Relaxed surfaces of KNb3Mo2O14 (R-3m)

Miller indices refer to the conventional cell with roughly a = 5.6 Å, c = 35.5 Å. A slab's termination, or an adsorbate's site, needn't be the most stable one. Unless it was free, the lattice is the bulk crystal's, which may come from another functional.

A (0001) slab (2 K, 4 Mo, 6 Nb and 28 O atoms), relaxed in r2SCAN:
40
Lattice="5.6384 0 0 0 9.766 0 0 0 27.2049" pbc="T T F"
K 0 0.18 7.903
O 0 2.933 7.948
O 2.819 8.187 7.897
Mo 0 3.287 9.635
Mo 2.819 8.204 9.619
O 1.453 4.201 10.083
O 4.185 4.201 10.083
O 1.353 9.111 10.087
O 4.285 9.111 10.087
O 2.819 6.582 10.315
O 0 1.681 10.413
Nb 2.819 4.837 11.594
Nb 0 9.724 11.656
O 2.819 3.092 12.28
O 0 7.973 12.286
O 1.427 0.654 12.6
O 4.212 0.654 12.6
O 1.403 5.562 12.566
O 4.236 5.562 12.566
Nb 2.819 1.628 13.602
Nb 0 6.511 13.602
O 1.427 2.601 14.605
O 4.212 2.601 14.605
O 1.403 7.46 14.639
O 4.236 7.46 14.639
O 2.819 0.163 14.925
O 0 5.048 14.919
Nb 0 3.297 15.549
Nb 2.819 8.185 15.61
O 0 1.574 16.792
O 2.819 6.439 16.89
O 1.353 3.911 17.117
O 4.285 3.911 17.117
O 1.453 8.82 17.122
O 4.185 8.82 17.122
Mo 2.819 4.817 17.586
Mo 0 9.735 17.57
O 0 0.322 19.257
K 0 3.075 19.302
O 2.819 4.834 19.308
